Relaxed structures from a DFT study of the Σ29 (520)[001] symmetric tilt grain boundary in rock-salt TiN

They can include metastable forms and reference structures, such as a clean host or a free molecule. Learned potentials proposed many of the starting structures, and made any amorphous part.

One form of the boundary (62 N and 62 Ti atoms), relaxed in r2SCAN:
124
Lattice="4.2322 0 0 2.1161 11.3955 0 0 0 25.8728" pbc="T T T"
N 3.174 1.181 0.286
Ti 1.058 1.202 0.36
Ti 3.174 5.912 0.774
N 5.29 5.932 0.772
Ti 5.29 10.641 1.033
N 3.174 10.631 1.065
Ti 1.058 3.965 1.581
N 3.174 3.958 1.568
Ti 3.174 8.714 1.887
N 5.29 8.678 1.858
N 1.058 1.995 2.318
Ti 3.174 1.975 2.283
N 3.174 6.716 2.711
Ti 5.29 6.691 2.661
Ti 1.058 0.045 3.058
N 3.174 0.033 3.055
N 1.058 4.729 3.551
Ti 3.174 4.718 3.638
N 3.174 9.503 3.816
Ti 5.29 9.463 3.797
Ti 1.058 2.698 4.176
N 3.174 2.74 4.28
Ti 3.174 7.582 4.605
N 5.29 7.557 4.642
N 1.058 0.875 5.187
Ti 3.174 0.909 5.303
Ti 5.29 5.757 5.391
N 3.174 5.604 5.476
Ti 3.174 10.249 5.665
N 5.29 10.257 5.684
N 3.174 8.465 6.696
Ti 5.29 8.588 6.872
Ti 3.174 6.472 7.224
Ti 1.058 1.357 7.323
N 3.174 1.374 7.267
N 5.29 6.463 7.265
N 1.058 3.243 8.099
Ti 3.174 3.202 8.241
N 5.29 9.741 8.525
Ti 3.174 9.773 8.54
Ti 1.058 5.223 8.907
N 3.174 5.213 8.92
Ti 3.174 0.343 9.137
N 1.058 0.375 9.198
N 5.29 7.023 9.939
N 3.174 2.359 10.035
Ti 3.174 7.017 9.993
Ti 1.058 2.346 10.099
N 3.174 9.006 10.469
Ti 5.29 8.967 10.475
N 1.058 4.31 10.904
Ti 3.174 4.33 10.893
Ti 3.174 10.969 11.21
N 5.29 10.973 11.235
Ti 5.29 6.232 11.814
N 3.174 6.252 11.793
N 1.058 1.551 12.034
Ti 3.174 1.567 11.979
N 5.29 8.234 12.527
Ti 3.174 8.271 12.507
Ti 1.058 3.503 12.883
N 3.174 3.503 12.867
N 3.174 10.214 13.222
Ti 5.29 10.193 13.297
N 1.058 5.464 13.709
Ti 3.174 5.483 13.71
Ti 1.058 0.755 13.969
N 3.174 0.765 14.001
N 3.174 7.437 14.504
Ti 5.29 7.43 14.518
N 1.058 2.717 14.795
Ti 3.174 2.682 14.824
Ti 3.174 9.421 15.219
N 5.29 9.401 15.254
Ti 1.058 4.705 15.597
N 3.174 4.68 15.647
N 3.174 11.363 15.992
Ti 5.29 11.35 15.995
N 5.29 6.667 16.488
Ti 3.174 6.678 16.574
Ti 1.058 1.932 16.734
N 3.174 1.892 16.752
Ti 5.29 8.698 17.112
N 3.174 8.655 17.216
Ti 3.174 3.813 17.541
N 1.058 3.839 17.578
N 5.29 10.521 18.123
Ti 3.174 10.487 18.239
Ti 1.058 5.638 18.328
N 3.174 5.792 18.412
N 1.058 1.138 18.621
Ti 3.174 1.146 18.601
N 3.174 2.93 19.633
Ti 1.058 2.808 19.809
N 1.058 4.932 20.201
Ti 3.174 4.924 20.161
N 3.174 10.021 20.203
Ti 5.29 10.038 20.259
N 5.29 8.152 21.035
Ti 3.174 8.194 21.178
Ti 3.174 1.622 21.476
N 1.058 1.654 21.462
Ti 5.29 6.173 21.843
N 3.174 6.182 21.856
N 5.29 11.02 22.135
Ti 3.174 11.052 22.073
N 1.058 4.372 22.875
Ti 3.174 4.379 22.93
N 3.174 9.037 22.971
Ti 5.29 9.05 23.035
Ti 1.058 2.429 23.411
N 3.174 2.389 23.406
Ti 3.174 7.065 23.829
N 5.29 7.086 23.84
Ti 3.174 0.427 24.146
N 1.058 0.422 24.171
N 3.174 5.143 24.73
Ti 1.058 5.163 24.751
Ti 3.174 9.829 24.916
N 5.29 9.845 24.97
Ti 3.174 3.124 25.443
N 1.058 3.162 25.463
N 3.174 7.892 25.803
Ti 5.29 7.893 25.819

One form of the boundary (62 N and 62 Ti atoms), relaxed in r2SCAN:
124
Lattice="4.2322 0 0 2.1161 11.3955 0 0 0 26.6702" pbc="T T T"
N 2.116 5.698 -0.003
Ti 4.232 5.698 -0.003
N 4.232 10.4 0.341
Ti 2.116 10.419 0.399
N 4.232 3.737 0.785
Ti 2.116 3.719 0.864
N 2.116 8.432 1.108
Ti 4.232 8.455 1.172
N 2.116 1.783 1.609
Ti 4.232 1.805 1.622
Ti 2.116 6.501 1.939
N 4.232 6.465 1.95
N 2.116 11.204 2.348
Ti 4.232 11.242 2.295
N 2.116 4.496 2.798
Ti 4.232 4.483 2.76
Ti 2.116 9.204 3.052
N 4.232 9.229 3.09
Ti 2.116 2.463 3.709
N 4.232 2.55 3.678
Ti 4.232 7.159 3.937
N 2.116 7.253 3.891
Ti 4.232 0.494 4.209
N 2.116 0.583 4.353
Ti 2.116 5.265 4.596
N 4.232 5.305 4.767
Ti 4.232 10.051 4.887
N 2.116 10.076 5.105
Ti 4.232 3.546 5.606
N 2.116 3.456 5.654
N 4.232 8.132 5.71
Ti 2.116 8.238 5.688
N 2.116 8.132 7.62
Ti 4.232 8.238 7.642
Ti 2.116 3.546 7.724
N 4.232 3.456 7.676
N 4.232 10.076 8.225
Ti 2.116 10.051 8.443
N 2.116 5.305 8.563
Ti 4.232 5.265 8.734
N 4.232 0.583 8.977
Ti 2.116 0.494 9.121
Ti 2.116 7.159 9.393
N 4.232 7.253 9.439
Ti 4.232 2.463 9.621
N 2.116 2.55 9.652
N 2.116 9.229 10.24
Ti 4.232 9.204 10.278
N 4.232 4.496 10.532
Ti 2.116 4.483 10.57
Ti 2.116 11.242 11.035
N 4.232 11.204 10.983
N 2.116 6.465 11.38
Ti 4.232 6.501 11.391
Ti 2.116 1.805 11.708
N 4.232 1.783 11.721
N 4.232 8.432 12.222
Ti 2.116 8.455 12.158
N 2.116 3.737 12.545
Ti 4.232 3.719 12.466
Ti 4.232 10.419 12.931
N 2.116 10.4 12.989
Ti 2.116 5.698 13.333
N 4.232 5.698 13.333
N 2.116 0.996 13.676
Ti 4.232 0.976 13.734
N 2.116 7.658 14.12
Ti 4.232 7.676 14.199
N 4.232 2.964 14.443
Ti 2.116 2.94 14.507
N 4.232 9.613 14.944
Ti 2.116 9.59 14.957
N 2.116 4.931 15.285
Ti 4.232 4.894 15.274
Ti 2.116 0.154 15.63
N 4.232 0.191 15.683
Ti 2.116 6.912 16.095
N 4.232 6.899 16.133
N 2.116 2.167 16.425
Ti 4.232 2.191 16.387
N 2.116 8.845 17.013
Ti 4.232 8.933 17.044
N 4.232 4.142 17.226
Ti 2.116 4.237 17.273
Ti 2.116 10.902 17.544
N 4.232 10.813 17.688
Ti 4.232 6.13 17.931
N 2.116 6.09 18.102
Ti 2.116 1.344 18.222
N 4.232 1.32 18.44
Ti 2.116 7.85 18.941
Ti 4.232 3.157 19.023
N 2.116 3.264 19.045
N 4.232 7.94 18.989
Ti 2.116 3.157 20.977
N 4.232 3.264 20.955
N 2.116 7.94 21.011
Ti 4.232 7.85 21.059
N 2.116 1.32 21.56
Ti 4.232 1.344 21.778
N 4.232 6.09 21.898
Ti 2.116 6.13 22.07
N 2.116 10.813 22.312
Ti 4.232 10.902 22.456
Ti 4.232 4.237 22.728
N 2.116 4.142 22.774
N 4.232 8.845 22.987
Ti 2.116 8.933 22.956
Ti 2.116 2.191 23.613
N 4.232 2.167 23.575
N 2.116 6.899 23.867
Ti 4.232 6.912 23.905
N 2.116 0.191 24.318
Ti 4.232 0.154 24.371
Ti 2.116 4.894 24.727
N 4.232 4.931 24.715
Ti 4.232 9.59 25.043
N 2.116 9.613 25.056
Ti 4.232 2.94 25.493
N 2.116 2.964 25.557
Ti 2.116 7.676 25.801
N 4.232 7.658 25.88
Ti 2.116 0.976 26.266
N 4.232 0.996 26.324

One form of the boundary (64 N and 64 Ti atoms), relaxed in r2SCAN:
128
Lattice="4.2322 0 0 2.1161 11.3955 0 0 0 26.5994" pbc="T T T"
Ti 2.116 9.931 0.084
N 4.232 9.924 0.068
Ti 2.116 3.268 0.53
N 4.232 3.271 0.504
N 2.116 7.945 0.802
Ti 4.232 7.959 0.879
N 2.116 1.317 1.297
Ti 4.232 1.3 1.255
Ti 2.116 6.02 1.693
N 4.232 5.996 1.676
N 2.116 10.729 2.027
Ti 4.232 10.772 2.029
Ti 4.232 4.025 2.449
N 2.116 4.045 2.493
Ti 2.116 8.71 2.749
N 4.232 8.728 2.771
Ti 2.116 2.082 3.299
N 4.232 2.095 3.29
N 2.116 6.78 3.674
Ti 4.232 6.751 3.746
Ti 4.232 0.116 4.041
N 2.116 0.145 4.058
Ti 2.116 4.768 4.341
N 4.232 4.811 4.432
Ti 4.232 9.563 4.534
N 2.116 9.569 4.642
N 2.116 2.945 5.388
Ti 4.232 3.044 5.509
Ti 2.116 7.857 5.529
N 4.232 7.703 5.598
Ti 2.116 0.987 5.948
N 4.232 0.877 5.975
N 2.116 8.795 7.296
Ti 4.232 8.772 7.3
N 4.232 3.854 7.392
Ti 2.116 3.829 7.459
Ti 2.116 10.939 7.488
N 4.232 10.75 7.675
N 2.116 5.786 8.183
Ti 4.232 5.731 8.312
N 4.232 1.043 8.795
Ti 2.116 1.058 8.801
Ti 2.116 7.76 9.044
N 4.232 7.772 9.028
N 2.116 3.046 9.38
Ti 4.232 2.985 9.371
N 2.116 9.707 9.918
Ti 4.232 9.724 9.947
Ti 2.116 4.985 10.204
N 4.232 5.004 10.175
Ti 4.232 0.224 10.688
N 2.116 0.285 10.663
N 2.116 6.96 11.02
Ti 4.232 6.989 10.984
Ti 2.116 2.279 11.395
N 4.232 2.259 11.399
Ti 2.116 8.911 11.873
N 4.232 8.915 11.854
N 2.116 4.23 12.194
Ti 4.232 4.244 12.153
N 2.116 10.883 12.637
Ti 4.232 10.897 12.601
Ti 2.116 6.191 12.98
N 4.232 6.185 12.991
N 2.116 1.471 13.368
Ti 4.232 1.465 13.383
N 2.116 8.124 13.804
Ti 4.232 8.128 13.83
N 4.232 3.45 14.101
Ti 2.116 3.437 14.179
Ti 2.116 10.096 14.555
N 4.232 10.079 14.596
N 2.116 5.4 14.976
Ti 4.232 5.375 14.993
Ti 2.116 0.624 15.328
N 4.232 0.666 15.327
Ti 2.116 7.37 15.749
N 4.232 7.351 15.793
Ti 4.232 2.685 16.049
N 2.116 2.668 16.071
N 2.116 9.301 16.59
Ti 4.232 9.314 16.598
Ti 2.116 4.645 17.046
N 4.232 4.616 16.973
Ti 2.116 11.28 17.341
N 4.232 11.25 17.358
Ti 4.232 6.627 17.641
N 2.116 6.584 17.732
Ti 2.116 1.832 17.833
N 4.232 1.826 17.942
N 4.232 8.45 18.688
Ti 4.232 3.538 18.828
Ti 2.116 8.351 18.809
N 2.116 3.692 18.898
Ti 4.232 10.408 19.248
N 2.116 10.519 19.274
Ti 2.116 2.624 20.6
N 4.232 2.6 20.596
N 2.116 7.542 20.692
Ti 4.232 0.456 20.788
Ti 4.232 7.566 20.758
N 2.116 0.646 20.975
N 4.232 5.609 21.483
Ti 2.116 5.665 21.611
Ti 4.232 10.337 22.101
N 2.116 10.352 22.095
N 2.116 3.623 22.327
Ti 4.232 3.636 22.344
N 4.232 8.349 22.68
Ti 2.116 8.41 22.67
Ti 2.116 1.671 23.246
N 4.232 1.688 23.218
N 2.116 6.391 23.474
Ti 4.232 6.411 23.504
N 4.232 11.111 23.962
Ti 2.116 11.171 23.988
Ti 2.116 4.406 24.284
N 4.232 4.436 24.32
N 2.116 9.137 24.699
Ti 4.232 9.116 24.694
N 2.116 2.481 25.153
Ti 4.232 2.485 25.173
Ti 2.116 7.151 25.453
N 4.232 7.165 25.494
Ti 2.116 0.499 25.901
N 4.232 0.512 25.936
N 2.116 5.211 26.291
Ti 4.232 5.205 26.28

One form of the boundary (122 N and 122 Ti atoms), relaxed in r2SCAN:
244
Lattice="8.4644 0 0 2.1161 11.3955 0 0 0 26.1832" pbc="T T T"
N 6.358 5.705 0.004
Ti 8.473 5.705 0.007
Ti 2.111 10.445 0.382
N 4.248 10.422 0.36
N 8.462 10.411 0.389
Ti 6.369 10.416 0.508
N 8.47 3.737 0.816
N 4.239 3.757 0.797
Ti 6.356 3.743 0.87
Ti 2.126 3.763 0.864
N 2.12 8.434 1.058
N 6.375 8.434 1.071
Ti 8.393 8.422 1.056
Ti 4.348 8.455 1.093
N 2.126 1.772 1.635
Ti 4.211 1.826 1.628
N 6.356 1.753 1.632
Ti 8.495 1.75 1.644
Ti 2.109 6.542 1.948
N 4.237 6.502 1.946
N 8.462 6.525 1.971
Ti 6.363 6.58 1.962
Ti 4.271 11.124 2.385
N 2.113 11.18 2.38
N 6.367 11.211 2.418
Ti 8.433 11.264 2.356
Ti 4.238 4.525 2.75
Ti 8.461 4.557 2.738
N 2.117 4.558 2.805
N 6.351 4.554 2.8
Ti 2.201 9.204 2.843
N 4.131 9.21 2.884
Ti 2.104 2.517 3.72
Ti 6.362 2.542 3.692
N 8.466 2.541 3.68
N 4.23 2.561 3.67
N 6.352 7.312 3.941
N 2.104 7.399 3.883
Ti 4.255 7.381 3.899
Ti 8.429 7.279 3.979
Ti 4.229 0.537 4.258
Ti 8.45 0.465 4.305
N 2.109 0.572 4.348
N 6.341 0.573 4.342
Ti 6.332 5.34 4.598
Ti 2.132 5.4 4.589
N 4.238 5.428 4.771
N 8.464 5.427 4.769
N 4.228 8.738 5.436
Ti 6.329 8.68 5.406
N 8.431 8.757 5.352
N 2.115 3.527 5.542
Ti 4.223 3.606 5.522
Ti 8.47 3.605 5.515
Ti 2.103 8.701 5.484
N 6.345 3.492 5.556
Ti 4.236 10.671 5.888
N 6.336 10.712 5.898
Ti 8.443 10.663 5.861
N 2.108 10.749 5.986
N 6.337 8.083 7.243
N 2.106 8.08 7.295
Ti 8.457 8.189 7.341
Ti 4.217 8.196 7.363
N 4.223 3.432 7.531
N 8.462 3.436 7.532
Ti 2.107 3.521 7.566
Ti 6.347 3.514 7.566
N 4.225 10.066 7.977
N 8.451 10.061 7.962
Ti 2.104 10.176 7.96
Ti 6.341 10.176 7.957
N 6.343 5.31 8.347
N 2.106 5.308 8.362
Ti 4.225 5.288 8.496
Ti 8.458 5.286 8.492
N 4.223 0.591 8.81
N 8.456 0.589 8.82
Ti 2.111 0.535 8.885
Ti 6.336 0.531 8.883
Ti 2.103 7.234 9.126
Ti 6.343 7.231 9.105
N 4.225 7.265 9.199
N 8.454 7.268 9.181
Ti 4.22 2.487 9.398
Ti 8.46 2.479 9.403
N 2.108 2.548 9.473
N 6.339 2.549 9.467
N 2.105 9.237 9.974
Ti 4.228 9.223 9.981
N 6.34 9.242 9.956
Ti 8.451 9.221 9.974
N 4.225 4.522 10.285
Ti 6.34 4.492 10.342
N 8.455 4.516 10.301
Ti 2.105 4.494 10.356
N 4.226 11.192 10.742
N 8.453 11.192 10.74
Ti 2.105 11.195 10.799
Ti 6.341 11.199 10.798
N 2.109 6.48 11.14
Ti 4.223 6.521 11.135
N 6.34 6.481 11.126
Ti 8.456 6.525 11.126
Ti 2.115 1.774 11.499
N 4.223 1.769 11.492
Ti 6.332 1.783 11.475
N 8.454 1.77 11.477
Ti 6.341 8.443 11.947
Ti 2.107 8.442 11.956
N 4.226 8.447 11.958
N 8.455 8.444 11.959
Ti 4.224 3.746 12.19
N 2.107 3.738 12.292
N 6.334 3.748 12.274
Ti 8.45 3.723 12.256
Ti 4.234 10.412 12.715
Ti 8.447 10.405 12.696
N 2.107 10.387 12.753
N 6.342 10.401 12.761
Ti 2.108 5.69 13.099
N 4.223 5.691 13.096
Ti 6.341 5.7 13.088
N 8.46 5.699 13.08
N 2.119 0.985 13.48
N 6.333 0.973 13.452
Ti 8.469 0.95 13.473
Ti 4.211 0.98 13.599
N 6.342 7.638 13.888
N 2.111 7.659 13.907
Ti 8.455 7.632 13.956
Ti 4.225 7.652 13.962
Ti 2.187 2.974 14.148
N 8.46 2.962 14.15
Ti 6.233 2.94 14.185
N 4.206 2.962 14.163
Ti 2.086 9.645 14.736
N 4.224 9.642 14.723
Ti 6.369 9.57 14.719
N 8.455 9.624 14.727
N 6.343 4.893 15.038
Ti 8.471 4.854 15.039
Ti 4.218 4.816 15.053
N 2.118 4.871 15.062
Ti 2.148 0.132 15.447
N 4.213 0.184 15.51
N 8.467 0.216 15.472
Ti 6.309 0.272 15.477
Ti 2.119 6.838 15.83
Ti 6.342 6.87 15.841
Ti 8.379 2.192 15.935
N 4.23 6.841 15.891
N 8.463 6.838 15.896
N 6.45 2.185 15.976
N 6.351 8.835 16.761
N 2.115 8.855 16.771
Ti 4.219 8.854 16.783
Ti 8.476 8.879 16.812
Ti 6.325 4.015 16.991
N 8.477 3.996 16.974
N 4.228 4.084 17.033
Ti 2.152 4.117 17.071
Ti 6.351 10.858 17.35
N 4.239 10.822 17.433
N 8.472 10.824 17.44
Ti 2.131 10.93 17.397
Ti 8.448 5.996 17.68
Ti 4.248 6.056 17.689
N 2.116 5.968 17.86
N 6.342 5.967 17.863
N 2.15 2.638 18.444
Ti 4.252 2.716 18.498
N 6.352 2.657 18.528
Ti 8.477 2.695 18.576
Ti 2.111 7.79 18.606
Ti 6.358 7.79 18.614
N 4.235 7.903 18.647
N 8.466 7.868 18.634
Ti 2.137 0.733 18.952
N 4.244 0.684 18.99
Ti 6.345 0.724 18.98
N 8.472 0.646 19.078
N 4.243 3.313 20.335
Ti 2.123 3.207 20.433
N 8.475 3.316 20.387
Ti 6.364 3.199 20.455
N 2.119 7.96 20.624
N 6.357 7.963 20.623
Ti 4.233 7.882 20.657
Ti 8.474 7.875 20.658
Ti 4.239 1.219 21.049
Ti 8.477 1.219 21.052
N 2.129 1.334 21.054
N 6.355 1.329 21.069
N 4.238 6.085 21.439
N 8.474 6.088 21.454
Ti 2.123 6.109 21.584
Ti 6.355 6.107 21.587
N 2.124 10.806 21.912
N 6.358 10.804 21.902
Ti 4.245 10.864 21.974
Ti 8.469 10.861 21.976
Ti 4.237 4.164 22.197
Ti 8.477 4.161 22.218
N 2.127 4.127 22.273
N 6.356 4.13 22.291
Ti 2.12 8.916 22.494
Ti 6.36 8.908 22.489
N 4.241 8.847 22.559
N 8.472 8.848 22.565
N 4.24 2.154 23.047
Ti 2.129 2.175 23.066
Ti 6.353 2.173 23.073
N 8.475 2.159 23.066
N 2.125 6.879 23.392
Ti 4.24 6.903 23.434
N 6.356 6.874 23.376
Ti 8.475 6.902 23.448
N 2.127 0.203 23.832
N 6.355 0.203 23.834
Ti 4.239 0.196 23.889
Ti 8.476 0.2 23.891
Ti 2.124 4.87 24.218
N 4.241 4.914 24.218
Ti 6.357 4.875 24.227
N 8.471 4.916 24.232
N 2.126 9.626 24.569
Ti 4.249 9.612 24.567
N 6.357 9.627 24.583
Ti 8.466 9.622 24.59
N 6.355 2.949 25.05
Ti 4.239 2.952 25.038
Ti 8.473 2.953 25.048
N 2.126 2.951 25.051
Ti 6.356 7.649 25.282
Ti 2.13 7.673 25.348
N 4.246 7.648 25.365
N 8.474 7.657 25.383
Ti 2.133 0.99 25.788
Ti 6.347 0.984 25.806
N 8.473 1.009 25.845
N 4.239 0.994 25.852
N 2.121 5.697 26.172
Ti 4.24 5.696 26.179

One form of the boundary (62 N and 62 Ti atoms), relaxed in r2SCAN:
124
Lattice="4.2322 0 0 2.1161 11.3955 0 0 0 26.3777" pbc="T T T"
Ti 2.116 5.66 0.009
N 4.232 5.672 0.014
N 2.116 10.401 0.359
Ti 4.232 10.43 0.38
N 2.116 3.718 0.848
Ti 4.232 3.733 0.9
Ti 2.116 8.409 1.068
N 4.232 8.408 1.075
Ti 2.116 1.75 1.679
N 4.232 1.75 1.668
N 2.116 6.48 1.973
Ti 4.232 6.493 1.978
Ti 2.116 11.144 2.418
N 4.232 11.178 2.412
Ti 2.116 4.519 2.787
N 4.232 4.527 2.845
N 2.116 9.192 2.923
Ti 4.232 9.193 2.878
N 2.116 2.523 3.739
Ti 4.232 2.521 3.772
N 4.232 7.379 3.943
Ti 2.116 7.38 3.974
Ti 2.116 0.465 4.359
N 4.232 0.546 4.399
Ti 4.232 5.385 4.628
N 2.116 5.428 4.808
N 2.116 8.709 5.542
N 4.232 3.526 5.61
Ti 2.116 3.618 5.58
Ti 4.232 8.682 5.581
Ti 2.116 10.66 5.97
N 4.232 10.744 6.06
N 4.232 8.111 7.417
Ti 2.116 8.208 7.488
N 2.116 3.475 7.61
Ti 4.232 3.554 7.647
N 2.116 10.084 8.081
Ti 4.232 10.201 8.05
N 4.232 5.338 8.456
Ti 2.116 5.314 8.594
N 2.116 0.609 8.92
Ti 4.232 0.555 8.985
Ti 4.232 7.247 9.257
N 2.116 7.287 9.316
Ti 2.116 2.505 9.493
N 4.232 2.579 9.549
Ti 2.116 9.246 10.103
N 4.232 9.26 10.091
N 2.116 4.541 10.399
Ti 4.232 4.513 10.446
N 2.116 11.216 10.847
Ti 4.232 11.219 10.905
Ti 2.116 6.55 11.248
N 4.232 6.504 11.252
N 2.116 1.798 11.571
Ti 4.232 1.808 11.561
N 2.116 8.463 12.085
Ti 4.232 8.47 12.083
Ti 2.116 3.753 12.344
N 4.232 3.778 12.363
Ti 2.116 10.425 12.814
N 4.232 10.401 12.87
N 2.116 5.723 13.203
Ti 4.232 5.735 13.198
N 4.232 0.995 13.548
Ti 2.116 0.966 13.569
N 4.232 7.678 14.037
Ti 2.116 7.662 14.088
N 2.116 2.988 14.264
Ti 4.232 2.986 14.257
N 2.116 9.646 14.857
Ti 4.232 9.646 14.868
Ti 2.116 4.903 15.167
N 4.232 4.915 15.161
N 2.116 0.217 15.601
Ti 4.232 0.251 15.606
N 2.116 6.869 16.034
Ti 4.232 6.877 15.976
Ti 2.116 2.203 16.067
N 4.232 2.203 16.112
N 4.232 8.872 16.928
Ti 2.116 8.874 16.96
N 2.116 4.016 17.132
Ti 4.232 4.015 17.163
Ti 4.232 10.93 17.548
N 2.116 10.85 17.588
Ti 2.116 6.011 17.817
N 4.232 5.968 17.996
N 4.232 2.686 18.731
Ti 2.116 2.713 18.77
Ti 4.232 7.778 18.769
N 2.116 7.87 18.799
N 2.116 0.652 19.249
Ti 4.232 0.735 19.158
N 2.116 3.284 20.605
Ti 4.232 3.187 20.677
Ti 2.116 7.841 20.836
N 4.232 7.92 20.799
Ti 2.116 1.194 21.239
N 4.232 1.311 21.27
N 2.116 6.058 21.645
Ti 4.232 6.082 21.783
N 4.232 10.787 22.108
Ti 2.116 10.841 22.174
Ti 2.116 4.149 22.446
N 4.232 4.108 22.505
N 2.116 8.816 22.738
Ti 4.232 8.891 22.682
N 2.116 2.136 23.28
Ti 4.232 2.149 23.292
Ti 2.116 6.883 23.635
N 4.232 6.854 23.587
N 4.232 0.18 24.035
Ti 2.116 0.177 24.094
Ti 4.232 4.845 24.437
N 2.116 4.891 24.441
Ti 2.116 9.587 24.75
N 4.232 9.597 24.76
Ti 2.116 2.926 25.272
N 4.232 2.933 25.274
Ti 4.232 7.642 25.533
N 2.116 7.617 25.552
Ti 4.232 0.971 26.003
N 2.116 0.994 26.058

The cleaved cell (62 N and 62 Ti atoms), relaxed in r2SCAN:
124
Lattice="4.2322 0 0 2.1161 11.3955 0 0 0 38.8728" pbc="T T F"
N 5.291 9.949 7.067
Ti 3.175 9.993 7.241
N 3.175 5.201 7.429
Ti 1.058 5.233 7.612
N 1.058 0.404 7.845
Ti 3.175 0.36 8.022
N 5.291 7.023 8.245
Ti 3.175 6.975 8.371
N 3.175 2.303 8.618
Ti 1.058 2.219 8.758
Ti 5.291 8.927 8.909
N 3.175 9.028 8.98
Ti 3.175 4.185 9.27
N 1.058 4.301 9.361
N 5.291 10.962 9.845
Ti 3.175 10.949 9.861
N 3.175 6.263 10.207
Ti 5.291 6.271 10.275
N 1.058 1.544 10.605
Ti 3.175 1.587 10.669
N 5.291 8.233 10.993
Ti 3.175 8.293 10.953
Ti 1.058 3.551 11.33
N 3.175 3.533 11.365
N 3.175 10.186 11.812
Ti 5.291 10.175 11.802
N 1.058 5.488 12.183
Ti 3.175 5.472 12.167
Ti 1.058 0.757 12.521
N 3.175 0.75 12.594
N 3.175 7.447 12.976
Ti 5.291 7.435 13.018
N 1.058 2.74 13.306
Ti 3.175 2.711 13.362
Ti 3.175 9.404 13.779
N 5.291 9.396 13.774
Ti 1.058 4.737 14.105
N 3.175 4.707 14.13
Ti 5.291 11.344 14.548
N 3.175 11.364 14.536
N 5.291 6.673 14.971
Ti 3.175 6.669 15.068
Ti 1.058 1.946 15.282
N 3.175 1.908 15.28
Ti 5.291 8.679 15.643
N 3.175 8.648 15.745
Ti 3.175 3.839 16.028
N 1.058 3.864 16.075
N 5.291 10.529 16.645
Ti 3.175 10.497 16.748
Ti 1.058 5.667 16.837
N 3.175 5.81 16.919
Ti 3.175 1.168 17.136
N 1.058 1.155 17.154
N 3.175 2.951 18.163
Ti 1.058 2.812 18.35
Ti 3.175 4.937 18.656
N 1.058 4.953 18.707
N 3.175 10.031 18.728
Ti 5.291 10.044 18.754
N 5.291 8.155 19.559
Ti 3.175 8.197 19.691
Ti 3.175 1.592 20.011
N 1.058 1.655 19.985
N 3.175 6.187 20.371
Ti 5.291 6.174 20.358
Ti 3.175 11.047 20.615
N 5.291 11.018 20.658
N 1.058 4.37 21.377
Ti 3.175 4.387 21.446
N 3.175 9.032 21.491
Ti 5.291 9.063 21.532
Ti 1.058 2.432 21.938
N 3.175 2.387 21.922
Ti 3.175 7.075 22.363
N 5.291 7.089 22.359
N 1.058 0.413 22.684
Ti 3.175 0.416 22.694
N 3.175 5.143 23.236
Ti 1.058 5.147 23.262
Ti 3.175 9.826 23.444
N 5.291 9.846 23.497
Ti 3.175 3.124 23.96
N 1.058 3.156 23.975
N 3.175 7.89 24.331
Ti 5.291 7.901 24.338
Ti 1.058 1.192 24.704
N 3.175 1.178 24.7
Ti 3.175 5.907 25.126
N 5.291 5.931 25.178
N 3.175 10.624 25.479
Ti 5.291 10.624 25.467
Ti 1.058 3.931 25.944
N 3.175 3.953 25.947
Ti 3.175 8.681 26.293
N 5.291 8.665 26.258
N 1.058 1.969 26.663
Ti 3.175 1.967 26.702
N 3.175 6.705 27.067
Ti 5.291 6.707 27.101
N 3.175 0.03 27.476
Ti 1.058 0.061 27.517
N 1.058 4.748 27.908
Ti 3.175 4.796 27.942
N 3.175 9.448 28.239
Ti 5.291 9.473 28.152
Ti 1.058 2.761 28.598
N 3.175 2.754 28.664
Ti 3.175 7.461 29.018
N 5.291 7.479 29.047
N 1.058 0.79 29.49
Ti 3.175 0.677 29.573
N 3.175 5.536 29.902
Ti 1.058 5.417 29.965
Ti 3.175 10.112 30.089
N 5.291 10.2 30.225
Ti 3.175 3.471 30.504
N 1.058 3.521 30.636
Ti 5.291 8.267 30.844
N 3.175 8.314 31.027
Ti 1.058 1.723 31.238
N 3.175 1.68 31.419
Ti 3.175 6.506 31.636
N 5.291 6.461 31.805
